Relaxed structures: C2/m CuAl(11-2) on Pm-3n Mo3Ge(110)

2 cells of CuAl(11-2) on 3 of Mo3Ge(110), with [132] along [1-11]; the film is strained by +0.1% and −4.2% in the plane and +1.7% along its normal. The learned potential PET-MAD placed the film on the substrate, for up to three pairs of terminations. DFT then relaxed up to 6 Å on each side of the interface, with the rest of the substrate held and the rest of the film rigid, and the same atoms of each slab alone.

The interface (50 Al, 50 Cu, 24 Ge and 72 Mo atoms), relaxed in r2SCAN+rVV10:
196
Lattice="4.9318 6.9746 0 -9.8635 6.9746 0 0 0 40.32" pbc="T T F"
Ge -2.464 3.52 7.366
Ge 2.468 3.52 7.366
Ge -4.926 6.944 7.364
Ge 0.006 6.944 7.364
Ge -2.464 10.495 7.366
Ge -4.926 13.919 7.364
Mo -4.928 4.245 8.117
Mo 0.003 4.245 8.117
Mo -7.393 6.223 8.123
Mo -2.461 6.223 8.123
Mo 2.471 6.223 8.123
Mo -4.928 11.219 8.117
Mo -1.229 1.745 9.03
Mo -8.627 8.721 9.031
Mo -6.161 8.72 9.03
Mo -3.695 8.721 9.031
Mo -1.229 8.72 9.03
Mo 1.237 8.721 9.031
Mo -4.929 6.04 9.848
Mo 0.002 6.04 9.848
Mo -4.929 13.015 9.848
Mo -2.464 4.424 9.852
Mo 2.468 4.424 9.852
Mo -2.464 11.399 9.852
Ge -4.928 3.49 10.725
Ge 0.004 3.49 10.725
Ge -7.393 6.976 10.726
Ge -2.462 6.976 10.726
Ge 2.47 6.976 10.726
Ge -4.927 10.464 10.725
Mo 0.002 0.881 11.578
Mo -2.463 2.608 11.579
Mo -4.93 7.855 11.578
Mo 0.002 7.855 11.578
Mo -7.395 9.583 11.579
Mo -2.463 9.583 11.579
Mo -6.165 5.231 12.451
Mo -3.699 5.231 12.451
Mo -1.233 5.231 12.451
Mo 1.233 5.231 12.451
Mo 3.699 5.231 12.451
Mo -3.699 12.206 12.451
Mo 0 2.615 13.323
Mo -7.398 7.846 13.323
Mo -2.466 7.846 13.323
Mo 2.466 7.846 13.323
Mo -4.932 9.59 13.323
Mo 0 9.59 13.323
Ge 0 0 14.194
Ge -2.466 3.487 14.194
Ge 2.466 3.487 14.194
Ge -4.932 6.975 14.194
Ge 0 6.975 14.194
Ge -2.466 10.462 14.194
Mo -4.935 4.376 15.072
Mo 0.004 4.36 15.07
Mo -7.395 6.104 15.072
Mo -2.467 6.089 15.079
Mo 2.476 6.097 15.088
Mo -4.934 11.344 15.085
Mo -1.24 1.745 15.922
Mo 1.232 1.748 15.929
Mo -6.157 8.731 15.944
Mo -3.698 8.707 15.932
Mo -1.235 8.709 15.915
Mo 1.236 8.711 15.925
Mo -2.462 4.346 16.806
Mo 2.479 4.363 16.817
Mo -4.94 6.122 16.805
Mo 0.008 6.085 16.787
Mo -2.473 11.338 16.791
Mo -4.937 13.094 16.803
Ge -4.936 3.49 17.624
Ge 0.007 3.467 17.664
Ge -7.405 7.015 17.655
Ge -2.474 6.95 17.677
Ge 2.48 6.999 17.712
Ge -4.931 10.44 17.707
Mo -0.017 7.848 18.507
Mo -2.485 9.543 18.506
Mo -0.019 0.952 18.562
Mo -2.482 2.584 18.595
Mo -4.928 7.86 18.633
Mo -7.391 9.556 18.595
Mo -6.139 5.256 19.317
Mo -3.694 12.255 19.349
Mo -3.708 5.211 19.367
Mo -1.233 5.182 19.365
Mo 1.242 5.212 19.363
Mo -6.151 12.191 19.39
Mo -0.046 9.609 20.13
Mo -0.056 2.787 20.307
Mo -7.401 7.755 20.265
Mo -2.457 7.798 20.253
Mo 2.385 7.798 20.337
Mo -4.982 9.638 20.344
Al -2.441 10.506 20.964
Al -0.089 0.21 21.061
Cu -2.558 3.507 21.112
Al 0.023 6.873 21.059
Al 2.389 3.405 21.206
Cu -4.868 6.861 21.2
Cu -4.796 4.441 21.939
Al -4.392 11.917 21.939
Cu 3.046 5.606 21.961
Cu -6.937 5.726 22.044
Al -2.599 5.793 22.007
Cu -1.391 9.042 22.413
Al -3.746 8.575 22.505
Al 0.961 8.953 22.48
Cu 1.103 1.727 22.571
Al -1.346 2.082 22.637
Al -6.33 8.12 22.698
Cu -5.657 10.378 23.075
Cu 0.848 4.141 23.258
Cu -0.778 6.916 23.264
Cu 1.709 6.884 23.442
Cu -2.988 10.735 23.565
Cu 4.228 6.916 23.892
Al -4.839 6.036 23.959
Al -3.122 3.803 24.109
Al -8.134 6.726 24.099
Cu -0.586 10.516 24.182
Al 2.832 4.96 24.5
Cu -7.279 9.364 24.636
Cu -2.374 5.969 24.708
Al -2.173 8.606 24.719
Al 0.224 2.053 24.827
Cu 0.385 8.381 24.946
Cu -4.567 11.838 25.004
Al -4.791 9.341 25.092
Al 0.185 5.857 25.158
Al 2.754 8.235 25.452
Cu -1.284 3.828 25.598
Cu -6.244 7.285 25.582
Al -2.013 11.794 25.608
Cu 1.182 3.887 26.113
Cu -3.809 7.346 26.103
Al 4.406 6.35 26.691
Cu -1.371 7.342 26.655
Al -0.526 9.837 26.691
Cu -6.303 10.829 26.655
Al -2.833 5.314 27.09
Al -7.765 8.801 27.09
Cu -2.973 2.832 27.229
Cu -7.905 6.32 27.229
Al 0.83 7.521 27.387
Al -4.102 11.009 27.387
Cu -0.302 5.234 27.544
Cu -5.233 8.721 27.544
Al -0.441 2.753 27.684
Al -5.373 6.24 27.684
Al 2.184 5.204 28.084
Cu 3.038 7.704 28.123
Al -2.747 8.691 28.084
Cu -1.894 11.192 28.123
Cu 0.503 0.726 28.646
Cu -4.428 4.214 28.646
Cu -2.009 4.231 29.167
Cu -6.941 7.718 29.167
Al -1.195 6.735 29.251
Al -6.127 10.222 29.251
Cu 1.291 6.702 29.741
Al 1.464 9.202 29.675
Cu -3.641 10.189 29.741
Al -3.468 12.689 29.675
Al 0.179 4.438 29.963
Al -4.753 7.925 29.963
Cu -0.933 2.147 30.102
Cu -5.865 5.635 30.102
Al 3.856 6.64 30.252
Al -1.076 10.127 30.252
Al -3.416 5.574 30.583
Al -8.348 9.062 30.583
Cu 2.398 4.617 30.651
Cu -2.534 8.104 30.651
Cu -0.15 8.029 31.258
Cu -5.082 11.516 31.258
Cu 2.262 8.073 31.702
Cu -2.67 11.56 31.702
Al -1.727 3.747 31.814
Al -6.659 7.234 31.814
Cu 0.66 3.607 32.34
Al 0.869 6.046 32.26
Cu -4.271 7.094 32.34
Al -4.063 9.533 32.26
Cu 3.33 6.037 32.614
Cu -1.601 9.524 32.614
Al -0.62 1.456 32.739
Al -5.551 4.943 32.739
Al -1.764 6.897 32.727
Al -6.696 10.384 32.727
Al 0.856 9.724 32.772
Al -4.075 13.211 32.772
Cu -3.229 5.021 33.089
Cu -8.161 8.509 33.089

The strained slab of C2/m CuAl(11-2) alone (50 Al and 50 Cu atoms), relaxed in r2SCAN+rVV10:
100
Lattice="4.9318 6.9746 0 -9.8635 6.9746 0 0 0 25.6" pbc="T T F"
Cu -2.39 3.031 6.838
Cu -7.322 6.519 6.838
Cu -0.043 3.007 7.264
Cu -4.975 6.494 7.264
Al 3.521 7.885 7.389
Al -1.411 11.373 7.389
Al 0.818 5.341 7.488
Al -4.114 8.828 7.487
Al -2.651 6.597 7.577
Al -7.582 10.084 7.576
Cu 3.227 5.44 7.744
Cu -1.705 8.927 7.743
Cu -3.889 4.463 8.041
Cu -8.82 7.951 8.041
Al 0.742 8.969 8.043
Al -4.189 12.456 8.043
Al -1.437 4.431 8.609
Cu -0.589 6.933 8.649
Al -6.369 7.918 8.609
Cu -5.521 10.42 8.649
Cu 1.823 6.987 9.099
Cu -3.109 10.474 9.1
Cu 4.194 6.952 9.687
Cu -0.738 10.439 9.687
Al 0.146 2.49 9.754
Al -4.786 5.977 9.754
Al 2.749 4.919 10.129
Al -2.182 8.406 10.129
Cu -2.338 5.936 10.302
Cu -7.27 9.423 10.302
Al -3.436 3.623 10.396
Al -8.368 7.11 10.397
Cu 0.383 8.34 10.592
Cu -4.549 11.828 10.592
Al 0.215 5.852 10.721
Al -4.716 9.339 10.722
Al 2.862 8.306 11.124
Al -2.07 11.793 11.124
Cu -1.232 3.827 11.201
Cu -6.164 7.315 11.201
Cu 1.176 3.87 11.752
Cu -3.756 7.358 11.752
Al 4.422 6.364 12.317
Cu -1.356 7.356 12.282
Al -0.51 9.851 12.317
Cu -6.287 10.843 12.282
Al -2.817 5.327 12.716
Al -7.749 8.815 12.716
Cu -2.957 2.846 12.855
Cu -7.889 6.334 12.855
Al 0.846 7.535 13.014
Al -4.086 11.023 13.014
Cu -0.286 5.248 13.17
Cu -5.218 8.735 13.17
Al -0.425 2.767 13.311
Al -5.357 6.254 13.311
Al 2.2 5.218 13.71
Cu 3.054 7.718 13.75
Al -2.732 8.705 13.71
Cu -1.878 11.206 13.75
Cu 0.519 0.74 14.272
Cu -4.412 4.228 14.272
Cu -1.994 4.245 14.793
Cu -6.926 7.732 14.793
Al -1.179 6.749 14.878
Al -6.111 10.236 14.878
Al 1.479 9.216 15.301
Al -3.452 12.703 15.301
Cu 1.307 6.716 15.368
Cu -3.625 10.203 15.368
Al 0.195 4.452 15.59
Al -4.737 7.939 15.59
Cu -0.917 2.161 15.728
Cu -5.849 5.649 15.728
Al 3.872 6.654 15.879
Al -1.06 10.141 15.879
Al -3.401 5.588 16.21
Al -8.332 9.075 16.21
Cu 2.414 4.631 16.278
Cu -2.518 8.118 16.278
Cu -0.134 8.043 16.885
Cu -5.066 11.53 16.885
Cu 2.278 8.087 17.329
Cu -2.654 11.575 17.329
Al -1.711 3.761 17.441
Al -6.643 7.248 17.441
Al 0.884 6.06 17.886
Al -4.047 9.547 17.886
Cu 0.676 3.621 17.966
Cu -4.256 7.108 17.966
Cu 3.346 6.051 18.241
Cu -1.585 9.538 18.241
Al -0.604 1.47 18.366
Al -5.535 4.957 18.366
Al -1.749 6.911 18.354
Al 0.872 9.738 18.398
Al -6.681 10.398 18.354
Al -4.06 13.225 18.398
Cu -3.213 5.035 18.715
Cu -8.145 8.523 18.715

The interface (50 Al, 50 Cu, 24 Ge and 72 Mo atoms), relaxed in r2SCAN+rVV10:
196
Lattice="4.9318 6.9746 0 -9.8635 6.9746 0 0 0 40.32" pbc="T T F"
Ge -2.464 3.52 7.256
Ge 2.468 3.52 7.256
Ge -4.926 6.944 7.254
Ge 0.006 6.944 7.254
Ge -2.464 10.495 7.256
Ge -4.926 13.919 7.254
Mo -4.928 4.245 8.007
Mo 0.003 4.245 8.007
Mo -7.393 6.223 8.013
Mo -2.461 6.223 8.013
Mo 2.471 6.223 8.013
Mo -4.928 11.219 8.007
Mo -1.229 1.745 8.92
Mo -8.627 8.721 8.921
Mo -6.161 8.72 8.92
Mo -3.695 8.721 8.921
Mo -1.229 8.72 8.92
Mo 1.237 8.721 8.921
Mo -2.464 4.424 9.742
Mo 2.468 4.424 9.742
Mo -4.929 6.04 9.738
Mo 0.002 6.04 9.738
Mo -2.464 11.399 9.742
Mo -4.929 13.015 9.738
Ge -4.928 3.49 10.615
Ge 0.004 3.49 10.615
Ge -7.393 6.976 10.616
Ge -2.462 6.976 10.616
Ge 2.47 6.976 10.616
Ge -4.927 10.464 10.615
Mo 0.002 0.881 11.468
Mo -2.463 2.608 11.469
Mo -4.93 7.855 11.468
Mo 0.002 7.855 11.468
Mo -7.395 9.583 11.469
Mo -2.463 9.583 11.469
Mo -6.165 5.231 12.341
Mo -3.699 5.231 12.341
Mo -1.233 5.231 12.341
Mo 1.233 5.231 12.341
Mo 3.699 5.231 12.341
Mo -3.699 12.206 12.341
Mo 0 2.615 13.213
Mo -7.398 7.846 13.213
Mo -2.466 7.846 13.213
Mo 2.466 7.846 13.213
Mo -4.932 9.59 13.213
Mo 0 9.59 13.213
Ge 0 0 14.084
Ge -2.466 3.487 14.084
Ge 2.466 3.487 14.084
Ge -4.932 6.975 14.084
Ge 0 6.975 14.084
Ge -2.466 10.462 14.084
Mo -4.931 4.361 14.959
Mo -0.002 4.367 14.975
Mo -7.399 6.087 14.96
Mo -2.458 6.109 14.968
Mo 2.461 6.092 14.965
Mo -4.939 11.34 14.961
Mo -1.225 1.746 15.821
Mo 1.231 1.744 15.819
Mo -6.163 8.717 15.802
Mo -3.697 8.711 15.818
Mo -1.234 8.715 15.819
Mo 1.235 8.724 15.819
Mo 2.467 4.34 16.69
Mo -2.455 4.386 16.682
Mo -4.924 6.106 16.662
Mo -0.011 6.108 16.711
Mo -2.472 11.308 16.689
Mo -4.937 13.063 16.689
Ge -7.41 6.979 17.532
Ge 2.46 7 17.536
Ge -4.913 10.448 17.546
Ge -0.016 10.435 17.546
Ge -0.006 3.466 17.6
Ge -2.451 7.006 17.594
Mo -2.469 2.648 18.432
Mo -4.928 7.871 18.416
Mo -7.392 9.51 18.437
Mo 0.006 0.851 18.467
Mo 0.022 7.921 18.468
Mo -2.455 9.547 18.534
Mo -6.183 5.24 19.13
Mo -3.734 5.212 19.205
Mo 1.244 5.231 19.206
Mo -6.152 12.202 19.221
Mo -1.245 5.257 19.341
Mo -3.682 12.189 19.295
Mo 2.548 7.878 20.072
Mo -4.924 9.692 20.096
Mo 0.002 2.528 20.188
Mo -7.45 7.71 20.195
Mo -2.435 7.676 20.233
Mo 0.03 9.728 20.242
Al 2.436 3.443 20.907
Al 0.101 7.008 20.942
Al -5.022 7.3 21.027
Al -2.291 3.427 21.145
Cu 4.803 6.904 21.068
Al -2.519 10.28 21.236
Cu -5.887 5.15 21.614
Cu 0.276 4.579 21.673
Al -3.526 5.56 21.827
Al 2.493 6.038 21.769
Al -5.214 11.491 21.938
Cu -8.092 5.843 22.138
Cu 1.43 8.564 22.324
Al -8.57 8.457 22.465
Cu -6.121 9.095 22.507
Cu -1.426 5.952 22.6
Cu -1.021 8.439 22.587
Al -4.771 3.553 22.886
Cu -3.28 7.801 22.878
Al -1.255 1.537 23.066
Cu 2.077 4.229 23.289
Cu 0.923 6.463 23.62
Cu -3.826 10.166 23.579
Cu -2.574 3.578 24.043
Al -6.713 4.901 23.967
Al -0.249 4.429 24.156
Cu -7.443 7.225 24.303
Al -4.385 12.411 24.357
Al -5.032 8.124 24.465
Al 0.757 8.637 24.645
Al -3.447 5.92 24.65
Cu -1.231 7.036 24.748
Cu -6.036 10.52 24.722
Al 1.546 2.528 24.909
Al 2.882 5.962 25.037
Al -2 9.324 24.979
Cu -0.039 0.583 25.094
Cu -4.86 3.94 25.3
Cu -0.813 2.738 25.753
Cu -5.661 6.239 25.818
Cu -1.569 5.001 26.244
Al -4.307 10.2 26.32
Al 0.522 6.554 26.357
Cu -6.482 8.497 26.376
Al -2.977 2.979 26.756
Al -7.908 6.467 26.756
Cu -0.337 8.995 26.895
Cu -5.269 12.482 26.895
Al -2.116 7.169 27.054
Al -7.048 10.656 27.054
Cu 1.036 1.852 27.21
Cu -3.896 5.339 27.21
Al -1.256 0.894 27.351
Al -6.188 4.381 27.351
Al 0.179 4.186 27.75
Cu 2.251 5.818 27.788
Al -4.753 7.673 27.75
Cu -2.681 9.305 27.788
Cu 1.45 8.083 28.307
Cu -3.482 11.57 28.307
Cu -4.266 3.394 28.834
Cu -9.197 6.881 28.834
Al -2.172 5.004 28.913
Al -7.104 8.492 28.913
Al -0.752 8.315 29.325
Al -5.683 11.803 29.325
Cu 1.882 3.842 29.433
Cu -3.05 7.329 29.433
Al 0.14 2.041 29.633
Al -4.792 5.529 29.633
Cu 3.254 7.212 29.746
Cu -1.677 10.699 29.746
Al 0.964 6.236 29.902
Al -3.968 9.723 29.902
Al -2.526 2.538 30.257
Cu -0.46 4.187 30.347
Al -7.457 6.026 30.257
Cu -5.391 7.674 30.347
Cu -1.309 6.417 30.918
Cu -6.24 9.904 30.918
Cu 2.877 5.23 31.372
Cu -2.054 8.717 31.372
Al 0.038 10.324 31.399
Al -4.894 13.811 31.399
Cu -0.826 2.183 31.963
Al 1.415 3.308 32
Cu -5.758 5.671 31.963
Al -3.517 6.795 32
Cu 0.617 5.608 32.281
Cu -4.314 9.095 32.281
Al 2.504 7.3 32.386
Al -2.428 10.788 32.386
Al -0.075 7.9 32.509
Al -5.007 11.387 32.509
Al -1.609 4.528 32.589
Al -6.541 8.016 32.589
Cu -3.111 2.537 32.765
Cu -8.043 6.024 32.765
Cu -3.921 4.744 33.174
Cu -8.853 8.232 33.174

The strained slab of C2/m CuAl(11-2) alone (50 Al and 50 Cu atoms), relaxed in r2SCAN+rVV10:
100
Lattice="4.9318 6.9746 0 -9.8635 6.9746 0 0 0 25.6" pbc="T T F"
Cu -1.145 1.349 6.867
Cu -6.077 4.837 6.867
Al -1.847 3.589 7.11
Al 2.44 6.295 7.137
Al -6.779 7.077 7.111
Al -2.489 9.783 7.138
Al 0.734 2.913 7.158
Al -4.198 6.401 7.158
Cu 0.074 5.303 7.314
Cu -4.857 8.792 7.314
Cu 1.504 8.612 7.582
Cu -3.428 12.099 7.582
Al -0.732 7.656 7.678
Al -5.664 11.145 7.678
Al -4.347 3.827 8.098
Al -9.279 7.314 8.099
Cu -2.176 5.627 8.222
Cu -7.107 9.115 8.222
Cu 1.973 4.412 8.689
Cu -2.958 7.899 8.688
Al -1.689 1.329 9.325
Al -6.621 4.817 9.325
Cu 1.121 6.627 9.288
Cu -3.811 10.114 9.288
Al -0.296 4.578 9.673
Al -5.228 8.065 9.673
Cu -2.571 3.623 9.835
Cu -7.502 7.111 9.835
Al 0.585 8.789 9.98
Al -4.346 12.276 9.98
Cu -1.208 6.987 10.199
Cu -6.139 10.475 10.199
Al 1.434 2.496 10.276
Al -3.498 5.983 10.276
Al 2.886 5.834 10.68
Al -2.046 9.321 10.681
Cu 0.018 0.465 10.768
Cu -4.914 3.952 10.768
Cu -0.751 2.749 11.314
Cu -5.683 6.237 11.314
Cu -1.549 5.007 11.83
Cu -6.481 8.494 11.83
Al 0.53 6.622 11.871
Al -4.402 10.109 11.871
Al -2.978 2.966 12.291
Al -7.91 6.453 12.291
Cu -0.339 8.981 12.43
Cu -5.271 12.469 12.43
Al -2.118 7.155 12.589
Al -7.049 10.643 12.589
Cu 1.034 1.839 12.745
Cu -3.897 5.326 12.745
Al 3.674 7.855 12.886
Al -1.258 11.342 12.886
Al 0.177 4.172 13.285
Cu 2.249 5.804 13.323
Al -4.754 7.66 13.285
Cu -2.683 9.292 13.323
Cu 1.448 8.069 13.842
Cu -3.483 11.557 13.842
Cu -4.267 3.381 14.37
Al -2.174 4.991 14.449
Cu -9.199 6.868 14.37
Al -7.106 8.478 14.449
Al -0.753 8.302 14.86
Al -5.685 11.789 14.86
Cu 1.88 3.828 14.969
Cu -3.052 7.316 14.969
Al 0.138 2.028 15.169
Al -4.794 5.515 15.169
Cu 3.253 7.199 15.281
Cu -1.679 10.686 15.281
Al 0.962 6.222 15.438
Al -3.97 9.71 15.438
Al -2.527 2.525 15.792
Al -7.459 6.012 15.792
Cu -0.461 4.174 15.883
Cu -5.393 7.661 15.883
Cu -1.311 6.403 16.453
Cu -6.242 9.89 16.453
Cu 2.876 5.216 16.907
Cu -2.056 8.704 16.907
Al 0.037 10.311 16.934
Al -4.895 13.798 16.934
Cu -0.828 2.17 17.499
Al 1.413 3.294 17.536
Cu -5.759 5.657 17.499
Al -3.519 6.782 17.536
Cu 0.616 5.595 17.817
Cu -4.316 9.082 17.817
Al 2.502 7.287 17.921
Al -2.43 10.774 17.921
Al -0.077 7.887 18.044
Al -5.009 11.374 18.044
Al -1.611 4.515 18.124
Al -6.543 8.002 18.124
Cu -3.113 2.524 18.301
Cu -8.045 6.011 18.301
Cu -3.923 4.731 18.709
Cu -8.854 8.218 18.709

The interface (50 Al, 50 Cu, 24 Ge and 72 Mo atoms), relaxed in r2SCAN+rVV10:
196
Lattice="4.9318 6.9746 0 -9.8635 6.9746 0 0 0 40.32" pbc="T T F"
Ge -2.464 3.52 7.418
Ge 2.468 3.52 7.418
Ge -4.926 6.944 7.416
Ge 0.006 6.944 7.416
Ge -2.464 10.495 7.418
Ge -4.926 13.919 7.416
Mo -4.928 4.245 8.169
Mo 0.003 4.245 8.169
Mo -7.393 6.223 8.175
Mo -2.461 6.223 8.175
Mo 2.471 6.223 8.175
Mo -4.928 11.219 8.169
Mo -1.229 1.745 9.082
Mo -8.627 8.721 9.082
Mo -6.161 8.72 9.082
Mo -3.695 8.721 9.082
Mo -1.229 8.72 9.082
Mo 1.237 8.721 9.082
Mo -2.464 4.424 9.904
Mo 2.468 4.424 9.904
Mo -4.929 6.04 9.9
Mo 0.002 6.04 9.9
Mo -2.464 11.399 9.904
Mo -4.929 13.015 9.9
Ge -4.928 3.49 10.777
Ge 0.004 3.49 10.777
Ge -7.393 6.976 10.778
Ge -2.462 6.976 10.778
Ge 2.47 6.976 10.778
Ge -4.927 10.464 10.777
Mo 0.002 0.881 11.63
Mo -2.463 2.608 11.631
Mo -4.93 7.855 11.63
Mo 0.002 7.855 11.63
Mo -7.395 9.583 11.631
Mo -2.463 9.583 11.631
Mo -6.165 5.231 12.503
Mo -3.699 5.231 12.503
Mo -1.233 5.231 12.503
Mo 1.233 5.231 12.503
Mo 3.699 5.231 12.503
Mo -3.699 12.206 12.503
Mo 0 2.615 13.374
Mo -7.398 7.846 13.374
Mo -2.466 7.846 13.374
Mo 2.466 7.846 13.374
Mo -4.932 9.59 13.374
Mo 0 9.59 13.374
Ge 0 0 14.246
Ge -2.466 3.487 14.246
Ge 2.466 3.487 14.246
Ge -4.932 6.975 14.246
Ge 0 6.975 14.246
Ge -2.466 10.462 14.246
Mo -4.938 4.378 15.112
Mo 0.001 4.354 15.125
Mo -7.398 6.106 15.118
Mo -2.464 6.089 15.121
Mo 2.472 6.09 15.137
Mo -4.935 11.35 15.133
Mo -1.238 1.742 15.982
Mo 1.225 1.757 15.984
Mo -6.168 8.732 15.989
Mo -3.705 8.719 15.974
Mo -1.235 8.712 15.972
Mo 1.239 8.695 15.984
Mo -2.454 4.342 16.846
Mo -4.946 6.128 16.841
Mo 0.004 6.069 16.841
Mo -2.473 11.35 16.828
Mo 2.469 4.348 16.871
Mo -4.926 13.103 16.862
Ge -7.416 7.032 17.719
Ge -2.465 6.967 17.694
Ge -4.933 10.443 17.742
Ge -0.006 10.458 17.661
Ge 0 3.485 17.752
Ge 2.486 6.967 17.77
Mo -0.023 0.978 18.632
Mo -2.494 2.571 18.614
Mo -0.017 7.795 18.575
Mo -2.486 9.588 18.555
Mo -4.946 7.88 18.657
Mo -7.398 9.559 18.685
Mo -3.696 5.247 19.316
Mo -6.162 5.244 19.354
Mo -6.125 12.182 19.401
Mo -3.677 12.252 19.394
Mo -1.229 5.204 19.473
Mo 1.223 5.235 19.456
Mo -0.067 9.526 20.137
Mo -2.494 7.852 20.223
Mo -0.057 2.79 20.416
Mo -7.353 7.719 20.351
Mo 2.347 7.805 20.386
Mo -4.936 9.606 20.406
Al -0.03 0.226 21.11
Cu -2.587 3.513 21.05
Cu -4.915 6.884 21.134
Cu -7.449 10.357 21.19
Al -2.39 10.429 21.168
Al -0.112 6.914 21.364
Al -4.742 4.457 21.669
Al 2.959 5.63 21.852
Cu -2.733 6.005 21.909
Cu -4.359 12.104 21.982
Cu -6.891 5.675 22.229
Cu 0.847 9.028 22.438
Cu 1.133 1.754 22.633
Cu -1.014 4.553 22.588
Al -1.522 2.043 22.691
Al -3.602 8.385 22.684
Cu -6.244 8.035 22.809
Al -5.691 10.377 22.872
Al 1.233 4.269 23.264
Cu 1.702 6.975 23.3
Cu -3.175 10.651 23.468
Al -4.715 6.033 23.567
Cu 4.243 6.913 23.68
Cu -0.74 10.518 23.726
Cu -3.211 3.803 23.973
Cu -8.129 6.906 24.191
Al -2.139 6.167 24.298
Al -7.345 9.346 24.672
Al 0.257 8.482 24.754
Cu 0.158 5.891 24.881
Cu -4.823 9.372 24.907
Al -4.652 12.01 24.874
Al -1.028 3.687 25.01
Cu 2.772 8.432 25.13
Al -6.04 7.232 25.312
Al -2.296 9.352 25.327
Cu -2.041 11.898 25.275
Al 2.646 5.901 25.354
Al 0.286 1.265 25.7
Cu -3.711 7.279 25.813
Cu 1.184 3.865 25.913
Al -4.489 4.781 25.858
Cu -1.303 7.362 26.348
Cu -6.237 10.874 26.397
Cu 1.094 7.368 26.938
Cu -3.837 10.856 26.938
Al -2.991 2.889 26.974
Al -7.923 6.377 26.974
Al -0.367 5.34 27.373
Al -5.299 8.827 27.373
Cu -0.507 2.859 27.512
Cu -5.439 6.346 27.512
Al 3.296 7.548 27.671
Al -1.636 11.035 27.671
Cu 2.164 5.26 27.827
Cu -2.768 8.748 27.827
Al -2.907 6.267 27.967
Al -7.839 9.754 27.967
Cu -4.354 4.243 28.403
Cu -9.286 7.73 28.403
Al -0.251 8.713 28.351
Al -5.183 12.2 28.351
Cu -1.955 4.244 28.91
Cu -6.887 7.731 28.91
Cu 0.467 4.259 29.455
Cu -4.464 7.747 29.455
Al 1.24 6.729 29.567
Al -3.692 10.216 29.567
Al -0.986 2.25 29.948
Al -5.918 5.737 29.948
Cu 3.755 6.723 30.004
Cu -1.177 10.21 30.004
Al 2.694 4.41 30.205
Al -2.238 7.897 30.205
Cu 1.53 2.188 30.395
Cu -3.402 5.675 30.395
Al -3.519 3.2 30.536
Al -8.45 6.687 30.536
Al -1.034 5.351 31.01
Cu -0.051 8.184 30.962
Al -5.966 8.838 31.01
Cu -4.983 11.672 30.962
Cu 2.327 8.051 31.519
Cu -2.605 11.538 31.519
Cu -0.187 1.114 31.989
Cu -5.118 4.601 31.989
Al 0.804 3.837 32.178
Al -4.127 7.324 32.178
Al 3.349 6.056 32.535
Al -1.583 9.544 32.535
Cu -1.729 7.08 32.586
Cu -6.661 10.567 32.586
Al 0.709 6.64 32.736
Al -4.222 10.127 32.736
Al -1.57 2.882 32.84
Al -6.501 6.369 32.84
Cu 0.909 9.59 32.912
Cu -4.023 13.077 32.912
Al -3.001 5.011 33.018
Al -7.932 8.498 33.018

The strained slab of C2/m CuAl(11-2) alone (50 Al and 50 Cu atoms), relaxed in r2SCAN+rVV10:
100
Lattice="4.9318 6.9746 0 -9.8635 6.9746 0 0 0 25.6" pbc="T T F"
Cu -4.958 6.3 6.868
Al -0.902 10.947 6.962
Cu -3.361 4.005 7.168
Al -1.887 8.629 7.297
Cu -2.602 6.323 7.576
Al -8.603 7.574 7.561
Cu -7.565 9.89 7.648
Al 3.269 5.347 7.702
Al -5.199 10.044 7.826
Al -0.303 6.598 7.937
Cu 0.525 8.928 7.941
Cu -4.241 12.278 7.928
Al -1.957 2.002 8.206
Cu -6.256 7.92 8.302
Cu -1.313 4.374 8.412
Cu -6.849 5.594 8.508
Cu -3.034 10.324 8.804
Al 1.076 4.538 8.921
Al -4.453 5.332 8.908
Cu 1.818 6.935 8.906
Al -3.854 7.934 8.873
Cu 0.309 2.274 9.06
Cu 4.239 6.996 9.311
Cu -0.756 10.371 9.527
Cu -3.26 3.457 9.991
Cu -8.21 6.968 10.038
Al -2.219 6.008 10.141
Al -7.24 9.416 10.11
Al -4.661 11.846 10.342
Al 0.251 8.376 10.409
Cu -4.838 9.369 10.594
Cu 0.155 5.934 10.675
Al -5.945 7.032 10.671
Al -1.022 3.615 10.765
Cu 2.778 8.325 10.889
Cu -2.174 11.783 10.941
Al 2.691 5.859 11.017
Al -2.334 9.313 11.047
Al 0.326 1.292 11.491
Cu 1.214 3.826 11.536
Al -4.586 4.758 11.547
Cu -3.751 7.294 11.541
Cu -6.252 10.823 12.04
Cu -1.33 7.349 12.079
Cu 1.063 7.341 12.615
Cu -3.869 10.828 12.615
Al -3.023 2.862 12.651
Al -7.955 6.349 12.651
Al -0.399 5.312 13.05
Al -5.331 8.8 13.05
Cu -0.539 2.831 13.188
Cu -5.471 6.319 13.188
Al 3.264 7.52 13.347
Al -1.668 11.008 13.347
Cu 2.132 5.232 13.504
Cu -2.799 8.72 13.504
Al -2.939 6.239 13.644
Al -7.871 9.726 13.644
Al -0.283 8.685 14.028
Al -5.215 12.172 14.028
Cu -4.386 4.215 14.079
Cu -9.318 7.702 14.079
Cu -1.987 4.216 14.587
Cu -6.919 7.703 14.587
Cu 0.435 4.231 15.132
Cu -4.496 7.719 15.132
Al 1.208 6.701 15.244
Al -3.724 10.188 15.244
Al -1.018 2.222 15.625
Al -5.95 5.709 15.625
Cu 3.723 6.695 15.681
Cu -1.208 10.182 15.681
Al 2.662 4.382 15.882
Al -2.27 7.869 15.882
Cu 1.498 2.16 16.072
Cu -3.433 5.647 16.072
Al -3.551 3.172 16.213
Al -8.482 6.659 16.213
Cu -0.083 8.157 16.639
Cu -5.015 11.644 16.639
Al -1.066 5.323 16.687
Al -5.998 8.81 16.687
Cu 2.295 8.023 17.196
Cu -2.636 11.51 17.196
Cu -0.219 1.086 17.666
Cu -5.15 4.574 17.666
Al 0.772 3.809 17.855
Al -4.159 7.296 17.855
Al 3.317 6.029 18.212
Al -1.615 9.516 18.212
Cu -1.761 7.052 18.263
Cu -6.692 10.539 18.263
Al 0.678 6.612 18.413
Al -4.254 10.1 18.413
Al -1.602 2.854 18.517
Al -6.533 6.341 18.517
Cu 0.877 9.562 18.589
Cu -4.054 13.05 18.589
Al -3.032 4.983 18.695
Al -7.964 8.47 18.695
